Relaxed structures: F-43m ScPdSb(110) on F-43m ZnTe(110)

1 cell of ScPdSb(110) on 1 of ZnTe(110), with [1-10] along [1-10]; the film is strained by −3.8% and −3.8% in the plane and +3.1% along its normal. The learned potential PET-MAD placed the film on the substrate, for up to three pairs of terminations. DFT then relaxed up to 6 Å on each side of the interface, with the rest of the substrate held and the rest of the film rigid, and the same atoms of each slab alone.

The interface (10 Pd, 10 Sb, 10 Sc, 9 Te and 9 Zn atoms), relaxed in r2SCAN+rVV10:
48
Lattice="4.303 0 0 0 6.0853 0 0 0 53.76" pbc="T T F"
Te 2.148 4.4 6.609
Zn 4.298 5.62 7.337
Zn 2.15 3.059 8.87
Te 4.3 1.528 8.974
Te 2.152 4.547 11.078
Zn 0.001 6.075 11.121
Te 0 1.521 13.244
Zn 2.151 3.043 13.244
Zn 0 0 15.395
Te 2.151 4.564 15.395
Te 0 1.521 17.547
Zn 2.151 3.043 17.547
Te 2.148 4.562 19.695
Zn 4.299 6.069 19.68
Te 4.297 1.533 21.811
Zn 2.145 3.04 21.849
Zn 4.294 0.155 23.991
Te 2.143 4.522 24.011
Sb 4.293 1.424 26.272
Pd 2.141 3.009 26.32
Sc 4.293 4.526 26.296
Sc 2.141 1.467 28.541
Sb 2.141 4.45 28.587
Pd 4.292 6.004 28.57
Sb 4.292 1.395 30.869
Pd 2.14 2.966 30.865
Sc 4.292 4.503 30.874
Sc 2.14 1.461 33.17
Sb 2.141 4.437 33.17
Pd 4.293 6.007 33.17
Sb 4.292 1.394 35.478
Pd 2.142 2.965 35.477
Sc 4.291 4.504 35.478
Sc 2.14 1.461 37.785
Sb 2.141 4.437 37.785
Pd 4.293 6.007 37.785
Sb 4.292 1.394 40.093
Pd 2.142 2.965 40.092
Sc 4.291 4.504 40.093
Sc 2.14 1.461 42.4
Sb 2.141 4.437 42.4
Pd 4.293 6.007 42.4
Sb 4.293 1.398 44.703
Pd 2.143 2.965 44.677
Sc 4.295 4.488 44.722
Sc 2.143 1.391 46.906
Pd 4.295 5.901 46.902
Sb 2.142 4.305 47.194

The strained slab of F-43m ScPdSb(110) alone (10 Pd, 10 Sb and 10 Sc atoms), relaxed in r2SCAN+rVV10:
30
Lattice="4.303 0 0 0 6.0853 0 0 0 34.56" pbc="T T F"
Sb 4.288 1.248 6.716
Pd 2.137 2.871 7.043
Sc 4.289 4.414 7.009
Sc 2.138 1.448 9.179
Sb 2.138 4.444 9.21
Pd 4.289 5.984 9.23
Sb 4.289 1.392 11.507
Pd 2.137 2.966 11.509
Sc 4.289 4.497 11.512
Sc 2.137 1.462 13.81
Sb 2.138 4.437 13.81
Pd 4.29 6.008 13.809
Sb 4.289 1.394 16.117
Pd 2.138 2.965 16.116
Sc 4.288 4.505 16.117
Sc 2.137 1.462 18.424
Sb 2.138 4.437 18.424
Pd 4.29 6.008 18.424
Sb 4.289 1.394 20.732
Pd 2.138 2.965 20.731
Sc 4.288 4.505 20.732
Sc 2.137 1.462 23.039
Sb 2.138 4.437 23.039
Pd 4.29 6.008 23.039
Sb 4.29 1.398 25.342
Pd 2.139 2.966 25.316
Sc 4.292 4.489 25.361
Sc 2.14 1.392 27.545
Pd 4.292 5.902 27.541
Sb 2.139 4.305 27.833
